Relaxed crystal structures

Cu2ZnIn2S5 (Cm), relaxed in r2SCAN:
{"group": "Cm", "cell": {"a": 20.263, "b": 3.91, "c": 5.477, "beta": 105.68}, "sites": [["Cu", "2a", 0, 0, 0], ["Cu", "2a", 0.1998, 0, 0.2017], ["Zn", "2a", 0.4062, 0, 0.4154], ["In", "2a", 0.5965, 0, 0.6031], ["In", "2a", 0.8025, 0, 0.8183], ["S", "2a", 0.1005, 0, 0.3269], ["S", "2a", 0.3004, 0, 0.5311], ["S", "2a", 0.4963, 0, 0.7749], ["S", "2a", 0.7001, 0, 0.98], ["S", "2a", 0.9073, 0, 0.1755]]}

Sr7Zn2S8 (R-3m), no spin, relaxed in r2SCAN:
{"group": "R-3m", "cell": {"a": 8.344, "c": 22.201}, "sites": [["Zn", "6c", 0, 0, 0.0508], ["Sr", "3b", 0, 0, 0.5], ["Sr", "9e", 0.5, 0, 0], ["Sr", "9d", 0.5, 0, 0.5], ["S", "6c", 0, 0, 0.2521], ["S", "18h", 0.1652, 0.8348, 0.0879]]}

Rb2Zn3S4 (Ibam), relaxed in r2SCAN:
{"group": "Ibam", "cell": {"a": 5.747, "b": 11.108, "c": 13.54}, "sites": [["Rb", "8j", 0.2337, 0.379, 0], ["Zn", "4a", 0, 0, 0.25], ["Zn", "8g", 0, 0.2754, 0.25], ["S", "16k", 0.2218, 0.1326, 0.1517]]}
